Relaxed structures: P63/mmc Ti(0001) on Pnma PbBr2(001)

20 cells of Ti(0001) on 4 of PbBr2(001), with [5-4-10] along [100]; the film is strained by +4.8% and −2.7% in the plane and −1.2% along its normal. The learned potential PET-MAD placed the film on the substrate, for up to three pairs of terminations. DFT then relaxed up to 6 Å on each side of the interface, with the rest of the substrate held and the rest of the film rigid, and the same atoms of each slab alone.

The interface (Br64Pb32Ti100), relaxed in r2SCAN+rVV10:
196
Lattice="0 8.0107 0 -18.9269 0 0 0 0 43.2" pbc="T T F"
Br -15.373 7.851 7.014
Br -10.642 7.851 7.014
Br -5.91 7.851 7.014
Br -1.178 7.851 7.014
Br -17.746 2.741 7.659
Br -13.014 2.741 7.659
Br -8.283 2.741 7.659
Br -3.551 2.741 7.659
Pb -17.739 6.066 7.951
Pb -13.008 6.066 7.951
Pb -8.276 6.066 7.951
Pb -3.544 6.066 7.951
Pb -15.383 1.814 9.263
Pb -10.652 1.814 9.263
Pb -5.92 1.814 9.263
Pb -1.188 1.814 9.263
Br -15.372 4.969 9.434
Br -10.64 4.969 9.434
Br -5.909 4.969 9.434
Br -1.177 4.969 9.434
Br -17.744 7.788 10.217
Br -13.012 7.788 10.217
Br -8.281 7.788 10.217
Br -3.549 7.788 10.217
Br -17.744 3.863 11.906
Br -13.012 3.863 11.906
Br -8.28 3.863 11.906
Br -3.549 3.863 11.906
Pb -15.378 5.88 12.588
Pb -10.646 5.88 12.588
Pb -5.915 5.88 12.588
Pb -1.183 5.88 12.588
Br -15.378 1.139 12.71
Br -10.646 1.139 12.71
Br -5.915 1.139 12.71
Br -1.183 1.139 12.71
Br -17.744 6.871 14.209
Br -13.012 6.871 14.209
Br -8.28 6.871 14.209
Br -3.549 6.871 14.209
Pb -17.744 2.13 14.331
Pb -13.012 2.13 14.331
Pb -8.28 2.13 14.331
Pb -3.549 2.13 14.331
Br -15.378 4.148 15.013
Br -10.646 4.148 15.013
Br -5.915 4.148 15.013
Br -1.183 4.148 15.013
Br -15.378 0.142 16.693
Br -10.646 0.142 16.693
Br -5.915 0.142 16.693
Br -1.183 0.142 16.693
Pb -17.744 6.136 17.376
Pb -13.012 6.136 17.376
Pb -8.28 6.136 17.376
Pb -3.549 6.136 17.376
Br -17.744 2.866 17.497
Br -13.012 2.866 17.497
Br -8.28 2.866 17.497
Br -3.549 2.866 17.497
Br -15.378 5.145 18.996
Br -10.646 5.145 18.996
Br -5.915 5.145 18.996
Br -1.183 5.145 18.996
Pb -15.378 1.875 19.118
Pb -10.646 1.875 19.118
Pb -5.915 1.875 19.118
Pb -1.183 1.875 19.118
Br -8.275 7.923 19.732
Br -3.467 7.907 19.724
Br -17.788 7.858 19.75
Br -13.042 7.87 19.8
Pb -1.295 6.543 21.714
Pb -15.431 6.316 21.754
Pb -10.797 6.335 21.77
Br -13.128 4.424 21.951
Br -8.409 4.828 22.029
Br -10.43 1.301 22.136
Br -15.666 1.381 22.084
Br -5.526 1.972 22.062
Br -17.779 4.652 22.056
Br -1.335 1.449 22.239
Pb -6.308 7.13 22.208
Br -3.846 5.367 22.395
Pb -13.23 0.913 24.645
Pb -18.104 1.834 24.848
Pb -3.203 3.088 24.916
Pb -6.971 0.603 25.024
Br -9.582 6.614 25.041
Br -10.508 3.321 25.063
Br -6.587 4.783 25.136
Br -0.822 5.698 25.138
Br -16.551 6.333 25.074
Br -14.782 3.523 25.185
Br -3.589 7.558 25.212
Br -12.781 6.075 25.278
Ti -16.511 4.407 26.989
Ti -10.816 5.224 26.973
Ti -5.173 6.112 27.048
Ti -9.839 0.151 27.102
Ti -8.92 2.842 27.06
Ti -5.991 3.215 27.12
Ti -0.502 3.916 27.084
Ti -8.015 5.836 27.088
Ti -18.376 6.911 27.06
Ti -15.581 7.461 27.136
Ti -1.413 1.286 27.182
Ti -14.648 1.967 27.224
Ti -11.704 2.363 27.168
Ti -2.391 6.294 27.153
Ti -4.369 0.918 27.263
Ti -13.583 4.734 27.288
Ti -12.789 7.771 27.332
Ti -17.593 1.698 27.503
Ti -3.259 3.543 27.598
Ti -7.108 0.651 27.656
Ti -18.016 5.154 29.248
Ti -15.245 5.7 29.249
Ti -10.475 3.77 29.297
Ti -7.649 4.026 29.259
Ti -9.507 6.582 29.337
Ti -0.98 7.661 29.32
Ti -11.395 0.857 29.443
Ti -16.091 2.99 29.383
Ti -13.27 3.107 29.423
Ti -4.885 4.576 29.418
Ti -12.307 6.025 29.404
Ti -3.881 7.198 29.358
Ti -17.102 7.962 29.428
Ti -14.35 0.44 29.481
Ti -8.746 1.43 29.493
Ti -5.663 1.831 29.536
Ti -2.855 1.87 29.522
Ti -0.223 2.535 29.468
Ti -1.87 4.923 29.462
Ti -6.638 6.775 29.453
Ti -9.915 0.055 31.707
Ti -7.076 0.456 31.707
Ti -4.237 0.856 31.707
Ti -1.398 1.257 31.707
Ti -17.486 1.657 31.707
Ti -14.647 2.058 31.707
Ti -11.808 2.458 31.707
Ti -8.969 2.859 31.707
Ti -6.13 3.259 31.707
Ti -3.291 3.66 31.707
Ti -0.452 4.06 31.707
Ti -16.54 4.461 31.707
Ti -13.701 4.862 31.707
Ti -10.862 5.262 31.707
Ti -8.023 5.663 31.707
Ti -5.184 6.063 31.707
Ti -2.345 6.464 31.707
Ti -18.432 6.864 31.707
Ti -15.593 7.265 31.707
Ti -12.754 7.665 31.707
Ti -17.146 0.082 34.035
Ti -14.307 0.483 34.035
Ti -11.468 0.883 34.035
Ti -8.629 1.284 34.035
Ti -5.79 1.685 34.035
Ti -2.951 2.085 34.035
Ti -0.112 2.486 34.035
Ti -16.2 2.886 34.035
Ti -13.361 3.287 34.035
Ti -10.522 3.687 34.035
Ti -7.683 4.088 34.035
Ti -4.844 4.488 34.035
Ti -2.005 4.889 34.035
Ti -18.093 5.289 34.035
Ti -15.254 5.69 34.035
Ti -12.415 6.09 34.035
Ti -9.576 6.491 34.035
Ti -6.737 6.891 34.035
Ti -3.897 7.292 34.035
Ti -1.058 7.692 34.035
Ti -9.924 0.105 36.185
Ti -7.085 0.505 36.185
Ti -4.246 0.906 36.185
Ti -1.407 1.306 36.185
Ti -17.495 1.707 36.185
Ti -14.656 2.107 36.185
Ti -11.817 2.508 36.185
Ti -8.978 2.908 36.185
Ti -6.139 3.309 36.185
Ti -3.3 3.709 36.185
Ti -0.461 4.11 36.185
Ti -16.549 4.51 36.185
Ti -13.71 4.911 36.185
Ti -10.871 5.311 36.185
Ti -8.032 5.712 36.185
Ti -5.193 6.113 36.185
Ti -2.354 6.513 36.185
Ti -18.442 6.914 36.185
Ti -15.602 7.314 36.185
Ti -12.764 7.715 36.185

The strained slab of P63/mmc Ti(0001) alone (Ti100), relaxed in r2SCAN+rVV10:
100
Lattice="0 8.0107 0 -18.9269 0 0 0 0 22.4" pbc="T T F"
Ti -9.899 0.092 6.741
Ti -7.062 0.494 6.734
Ti -4.22 0.891 6.744
Ti -1.385 1.296 6.736
Ti -17.471 1.692 6.738
Ti -14.631 2.093 6.742
Ti -11.794 2.496 6.737
Ti -8.953 2.895 6.743
Ti -6.117 3.297 6.738
Ti -3.275 3.699 6.736
Ti -0.436 4.094 6.747
Ti -16.526 4.5 6.733
Ti -13.684 4.894 6.743
Ti -10.848 5.3 6.735
Ti -8.007 5.697 6.739
Ti -5.167 6.099 6.744
Ti -2.332 6.505 6.732
Ti -18.416 6.897 6.745
Ti -15.58 7.303 6.738
Ti -12.739 7.702 6.738
Ti -17.113 0.09 8.877
Ti -14.276 0.486 8.876
Ti -11.437 0.892 8.874
Ti -8.596 1.288 8.877
Ti -5.761 1.69 8.874
Ti -2.917 2.097 8.875
Ti -0.08 2.485 8.878
Ti -16.17 2.896 8.872
Ti -13.328 3.29 8.879
Ti -10.493 3.695 8.874
Ti -7.65 4.095 8.877
Ti -4.812 4.489 8.876
Ti -1.976 4.902 8.872
Ti -18.058 5.292 8.879
Ti -15.224 5.696 8.873
Ti -12.382 6.097 8.875
Ti -9.545 6.494 8.875
Ti -6.707 6.901 8.873
Ti -3.863 7.297 8.878
Ti -1.031 7.699 8.873
Ti -9.909 0.052 11.203
Ti -7.07 0.453 11.203
Ti -4.231 0.853 11.203
Ti -1.392 1.254 11.203
Ti -17.48 1.654 11.203
Ti -14.641 2.055 11.203
Ti -11.802 2.455 11.203
Ti -8.963 2.856 11.203
Ti -6.124 3.256 11.203
Ti -3.285 3.657 11.203
Ti -0.446 4.058 11.203
Ti -16.534 4.458 11.203
Ti -13.695 4.859 11.203
Ti -10.856 5.259 11.203
Ti -8.017 5.66 11.203
Ti -5.178 6.06 11.203
Ti -2.339 6.461 11.203
Ti -18.426 6.861 11.203
Ti -15.587 7.262 11.203
Ti -12.748 7.662 11.203
Ti -17.14 0.08 13.532
Ti -14.301 0.48 13.532
Ti -11.462 0.88 13.532
Ti -8.623 1.281 13.532
Ti -5.784 1.682 13.532
Ti -2.945 2.082 13.532
Ti -0.106 2.483 13.532
Ti -16.194 2.883 13.532
Ti -13.355 3.284 13.532
Ti -10.516 3.684 13.532
Ti -7.677 4.085 13.532
Ti -4.838 4.485 13.532
Ti -1.999 4.886 13.532
Ti -18.087 5.286 13.532
Ti -15.248 5.687 13.532
Ti -12.409 6.088 13.532
Ti -9.57 6.488 13.532
Ti -6.731 6.888 13.532
Ti -3.892 7.289 13.532
Ti -1.052 7.69 13.532
Ti -9.918 0.102 15.682
Ti -7.08 0.502 15.682
Ti -4.24 0.903 15.682
Ti -1.401 1.303 15.682
Ti -17.489 1.704 15.682
Ti -14.65 2.104 15.682
Ti -11.811 2.505 15.682
Ti -8.972 2.905 15.682
Ti -6.133 3.306 15.682
Ti -3.294 3.707 15.682
Ti -0.455 4.107 15.682
Ti -16.543 4.508 15.682
Ti -13.704 4.908 15.682
Ti -10.865 5.309 15.682
Ti -8.026 5.709 15.682
Ti -5.187 6.11 15.682
Ti -2.348 6.51 15.682
Ti -18.436 6.911 15.682
Ti -15.597 7.311 15.682
Ti -12.758 7.712 15.682
